Relaxed crystal structures

ScZr2Fe (Cmcm), relaxed in LDA:
{"group": "Cmcm", "cell": {"a": 3.31, "b": 10.511, "c": 8.572}, "sites": [["Sc", "4c", 0, 0.4236, 0.25], ["Zr", "8f", 0, 0.1389, 0.062], ["Fe", "4c", 0, 0.7253, 0.25]]}

Sc2ZrFe (Cmcm), relaxed in LDA:
{"group": "Cmcm", "cell": {"a": 3.3, "b": 10.704, "c": 8.419}, "sites": [["Zr", "4c", 0, 0.4292, 0.25], ["Sc", "8f", 0, 0.1407, 0.0689], ["Fe", "4c", 0, 0.7625, 0.25]]}

Th3Fe (Cmcm), relaxed in LDA:
{"group": "Cmcm", "cell": {"a": 3.566, "b": 11.419, "c": 9.551}, "sites": [["Th", "4c", 0, 0.406, 0.25], ["Th", "8f", 0, 0.1378, 0.0633], ["Fe", "4c", 0, 0.7059, 0.25]]}

YTh2Fe (Cmcm), relaxed in LDA:
{"group": "Cmcm", "cell": {"a": 3.6, "b": 11.444, "c": 9.432}, "sites": [["Y", "4c", 0, 0.4125, 0.25], ["Th", "8f", 0, 0.1396, 0.0689], ["Fe", "4c", 0, 0.6952, 0.25]]}

Th3Fe (Pnma), relaxed in LDA:
{"group": "Pnma", "cell": {"a": 6.77, "b": 9.588, "c": 6.084}, "sites": [["Th", "4c", 0.0581, 0.25, 0.8465], ["Th", "8d", 0.1709, 0.0683, 0.346], ["Fe", "4c", 0.8768, 0.25, 0.42]]}
